Relaxed point defects in Na2SrMnV2O8 (P21/c)

Each is one defect in a periodic cell, named by the atoms that it adds and removes. Nearby atoms may have rearranged, and its site needn't be the most stable one. Unless it was free, the lattice is the bulk crystal's, which may come from another functional.

One interstitial Be atom (BeMn8Na16O64Sr8V16, net moment 42 μB), relaxed in r2SCAN+U with the lattice free:
113
Lattice="-0.0044 11.1192 -0.0123 -0.0168 5.5492 9.6422 13.7461 11.1035 9.6363" pbc="T T T"
V 1.801 2.678 1.36
V 1.86 8.183 1.378
O 0.949 2.736 2.859
O 1.024 8.23 2.883
Na 1.106 5.721 3.047
Na 1.16 11.277 3.044
O 3.392 11.141 3.388
O 3.337 5.74 3.479
Sr 3.379 14.283 4.34
Sr 3.447 8.676 4.353
Mn 0.055 8.287 4.818
Mn 6.894 8.38 4.83
Mn 6.767 13.841 4.765
O 1.188 10.064 5.134
O 1.166 4.502 5.159
O 1.715 12.811 5.546
O 1.787 7.246 5.602
O 8.012 6.748 5.683
O 7.882 12.185 5.754
O 8.188 9.473 6.11
O 5.085 13.764 6.111
O 7.704 15.015 6.122
V 1.884 5.641 6.234
O 5.232 8.426 6.157
Na 5.653 10.978 6.241
V 1.846 11.221 6.22
Na 5.646 16.363 6.232
V 8.55 16.449 6.517
O 3.405 10.738 6.649
V 8.782 10.997 6.62
O 3.448 16.264 6.589
O 1.008 5.636 7.717
O 0.916 11.217 7.668
O 10.282 13.924 7.703
V 5.116 8.074 7.844
Na 1.349 8.16 7.782
V 4.931 13.652 7.829
Be 10.332 15.55 7.804
Na 1.127 13.689 7.889
O 10.288 19.095 7.867
O 6.014 17.757 8.136
Na 8.072 8.32 8.2
Na 8.035 13.743 8.158
O 8.537 11.15 8.331
O 5.606 12.15 8.314
O 3.528 7.891 8.38
O 3.334 13.71 8.351
O 8.916 16.253 8.354
O 5.793 14.912 8.644
O 11.759 15.719 8.639
O 5.843 9.342 8.762
O 12.022 10.036 8.849
Sr 3.392 16.289 9.232
Sr 3.402 10.75 9.255
O 12.453 12.756 9.445
O 12.55 18.438 9.352
Mn 6.851 11.149 9.642
Mn 13.728 11.102 9.638
Mn 7 16.615 9.565
Mn 13.631 16.621 9.555
O 1.079 9.314 9.857
O 1.147 14.919 9.98
Sr 10.312 11.409 10.138
Sr 10.331 17.16 10.202
O 1.619 12.132 10.396
O 1.662 17.716 10.438
O 7.805 12.935 10.544
O 7.966 18.475 10.453
O 5.26 16.665 10.896
O 8.044 10.096 10.997
O 5.181 11.154 10.972
Na 5.676 14.012 11.014
O 10.322 13.954 10.973
O 8.134 15.685 11.024
Na 5.639 19.631 11.036
O 10.348 19.701 11.037
O 3.36 8.734 11.331
O 3.442 14.145 11.353
V 8.717 14.118 11.416
V 8.707 19.696 11.423
Na 12.613 19.656 11.396
Na 12.504 13.964 11.482
O 12.649 16.477 11.516
O 12.712 22.1 11.587
V 4.991 16.858 12.597
V 4.938 11.344 12.673
O 10.296 17.055 12.78
O 10.256 22.487 12.773
Na 7.964 11.359 13.007
O 5.521 18.427 13.049
O 8.517 13.907 13.115
V 11.87 16.516 13.059
Na 8.066 16.749 13.117
O 8.426 19.42 13.102
V 11.862 22.065 13.078
O 5.62 12.848 13.156
O 5.882 15.701 13.519
O 5.739 21.209 13.52
O 11.994 14.923 13.722
O 12.088 20.475 13.711
O 12.677 17.644 14.063
O 12.541 23.245 14.135
Mn 13.728 24.986 14.461
Sr 10.283 19.144 14.828
Sr 10.288 13.442 14.884
O 10.381 16.715 15.833
O 10.328 21.741 15.927
Na 12.611 21.926 16.091
Na 12.601 16.461 16.187
O 12.955 19.435 16.39
O 12.745 25.065 16.392
V 12.027 19.448 17.848
V 11.856 25.101 17.867
